Relaxed point defects in SiTi2Os3 (Immm)

Each is one defect in a periodic cell, named by the atoms that it adds and removes. Nearby atoms may have rearranged, and its site needn't be the most stable one. Unless it was free, the lattice is the bulk crystal's, which may come from another functional.

One interstitial H atom (HOs24Si8Ti16), relaxed in r2SCAN with the lattice free:
49
Lattice="0.0014 6.0536 6.0871 9.0846 -9.0782 -3.0435 -18.1679 24.21 -0.0001" pbc="T T T"
Os 1.486 1.49 -1.525
Os -1.475 4.556 -1.522
Os -7.581 13.628 -1.536
Os -10.568 16.622 -1.534
Ti 6.089 -3.044 -0.005
H 4.566 -0.874 -0.006
Ti 2.947 0.05 -0.005
Ti 0.003 3.022 -0.005
Ti -2.994 6.036 -0.014
Ti -6.071 9.074 -0.015
Si -3.015 9.073 -0.017
Ti -9.068 12.1 -0.008
Ti -6.061 12.091 0.006
Si -9.078 15.128 -0.004
Ti -12.104 18.15 -0.006
Ti -9.085 18.156 -0.003
Si -15.175 21.129 -0.006
Os 1.485 1.49 1.515
Os 4.55 1.507 1.523
Os -1.486 4.552 1.508
Os 1.492 4.552 1.508
Os -4.538 7.547 1.457
Os -1.483 7.541 1.505
Os -4.534 10.584 1.51
Os -7.589 13.63 1.526
Os -4.535 13.609 1.52
Os -10.568 16.621 1.524
Os -7.593 16.619 1.524
Os -13.623 19.664 1.516
Os -10.568 19.685 1.526
Os -13.62 22.679 1.576
Si 6.07 -0.004 3.05
Ti 3.018 3.013 3.027
Si 0.003 6.045 3.037
Ti -2.942 9.118 3.038
Si -6.048 12.109 3.039
Ti -3.011 12.107 3.038
Si -9.074 15.128 3.04
Ti -6.071 15.121 3.038
Ti -9.079 18.153 3.038
Ti -12.077 21.169 3.047
Si -9.082 21.176 3.036
Ti -15.155 24.205 3.047
Os 4.545 1.508 4.56
Os 1.5 4.55 4.567
Os -1.483 7.541 4.57
Os -4.536 13.609 4.557
Os -7.591 16.618 4.551
Os -10.557 19.688 4.553
